Relaxed crystal structures

ZnAlPS (R3m), relaxed in HSE06:
{"group": "R3m", "cell": {"a": 3.857, "c": 18.829}, "sites": [["Zn", "3a", 0, 0, 0], ["Al", "3a", 0, 0, 0.498], ["P", "3a", 0, 0, 0.1249], ["S", "3a", 0, 0, 0.6205]]}

ZnAlPS (Pmn21), relaxed in HSE06:
{"group": "Pmn2_1", "cell": {"a": 3.855, "b": 7.684, "c": 5.456}, "sites": [["Al", "2a", 0, 0.1227, 0], ["Zn", "2a", 0, 0.6346, 0.0105], ["P", "2a", 0, 0.8752, 0.7459], ["S", "2a", 0, 0.3753, 0.7696]]}

Ca3Ag2Zn2P4 (P-3m1), relaxed in HSE06:
{"group": "P-3m1", "cell": {"a": 4.23, "c": 14.525}, "sites": [["Ca", "1a", 0, 0, 0], ["Ca", "2c", 0, 0, 0.2709], ["Ag", "2d", "1/3", "2/3", 0.1367], ["Zn", "2d", "1/3", "2/3", 0.5622], ["P", "2d", "1/3", "2/3", 0.3908], ["P", "2d", "1/3", "2/3", 0.8648]]}

NaZn4P3 (R-3m), relaxed in HSE06:
{"group": "R-3m", "cell": {"a": 4.023, "c": 32.213}, "sites": [["Na", "3a", 0, 0, 0], ["Zn", "6c", 0, 0, 0.1987], ["Zn", "6c", 0, 0, 0.4064], ["P", "3b", 0, 0, 0.5], ["P", "6c", 0, 0, 0.2723]]}
